Relaxed point defects in BaFeO3 (P63/mmc)

Each is one defect in a periodic cell, named by the atoms that it adds and removes. Nearby atoms may have rearranged, and its site needn't be the most stable one. Unless it was free, the lattice is the bulk crystal's, which may come from another functional.

One O vacancy (Ba18Fe18O53, net moment 0.3 μB), relaxed in r2SCAN+U:
89
Lattice="-8.4974 -4.906 0 8.4974 -4.906 0 0 0 13.8586" pbc="T T T"
O -1.376 -9.014 1.083
O 2.832 -6.463 1.134
O -1.457 -4.108 1.083
O 1.388 -4.05 1.12
O 4.277 -4.05 1.12
O -2.827 -6.594 1.163
Ba -0.01 -6.549 1.222
O -7.012 -4.116 1.197
O -4.318 -4.116 1.197
O -0.005 -1.688 1.163
Ba 2.832 -1.68 1.191
Ba -2.822 -1.643 1.222
Fe 2.832 -8.114 2.063
Fe 0.015 -3.288 2.156
Fe 5.65 -3.288 2.156
O 0.04 -4.76 3.351
O 5.625 -4.76 3.351
O 1.624 -7.692 3.459
O -1.595 -7.482 3.464
O -4.127 -7.407 3.535
Ba -2.727 -4.932 3.465
Ba 2.832 -4.859 3.468
Ba 8.392 -4.932 3.465
O -4.457 -2.786 3.459
O -1.237 -2.576 3.464
O 1.295 -2.501 3.535
Fe -2.856 -8.158 4.784
Fe 0.024 -3.252 4.784
Fe 2.832 -8.103 4.871
Ba -0.01 -6.532 5.692
Ba 5.675 -6.532 5.692
O -7.018 -4.098 5.739
O -4.312 -4.098 5.739
O -1.474 -8.956 5.771
O -2.81 -6.454 5.841
O 2.832 -6.45 5.788
O -1.359 -4.05 5.771
O 1.38 -4.055 5.811
O 4.285 -4.055 5.811
Ba 2.832 -1.663 5.78
O -0.022 -1.548 5.841
Fe -2.823 -4.913 6.941
Fe -0.01 -0.007 6.941
Fe 2.832 -4.868 6.955
O 0.013 -8.245 8.013
O -2.846 -3.339 8.013
O -4.298 -5.763 8.072
O -1.37 -5.741 8.071
O 1.384 -5.746 8.076
O 4.281 -5.746 8.076
O 7.034 -5.741 8.071
O 2.832 -3.267 8.058
O 1.465 -0.857 8.072
Ba -2.83 -8.168 8.193
Ba -5.665 -3.293 8.205
Ba -0.002 -3.262 8.193
Fe -5.665 -6.533 9.126
Fe 0.013 -6.537 9.074
Fe 5.652 -6.537 9.074
O -4.401 -7.268 10.314
O -5.665 -5.074 10.314
O 1.569 -2.362 10.314
O 1.261 -7.25 10.403
O 4.404 -7.25 10.403
O -1.228 -7.249 10.387
Ba -2.831 -4.912 10.391
Ba 2.832 -4.89 10.399
O -1.604 -2.343 10.387
Ba -0.001 -0.006 10.391
O 0.006 -5.062 10.511
O 5.659 -5.062 10.511
Fe 0.013 -6.527 11.693
Fe 5.652 -6.527 11.693
Fe 2.832 -1.638 11.743
Ba -2.817 -8.181 12.604
Ba -5.665 -3.277 12.568
Ba -0.015 -3.275 12.604
O 0.016 -8.132 12.695
O -1.378 -5.766 12.726
O 1.387 -5.765 12.731
O 4.278 -5.765 12.731
O 2.832 -3.327 12.75
O -2.849 -3.226 12.695
O -1.454 -0.86 12.726
O -4.207 -5.709 12.756
O 1.375 -0.803 12.756
Fe -2.818 -4.924 13.848
Fe 2.832 -4.893 13.842
Fe -0.015 -0.018 13.848
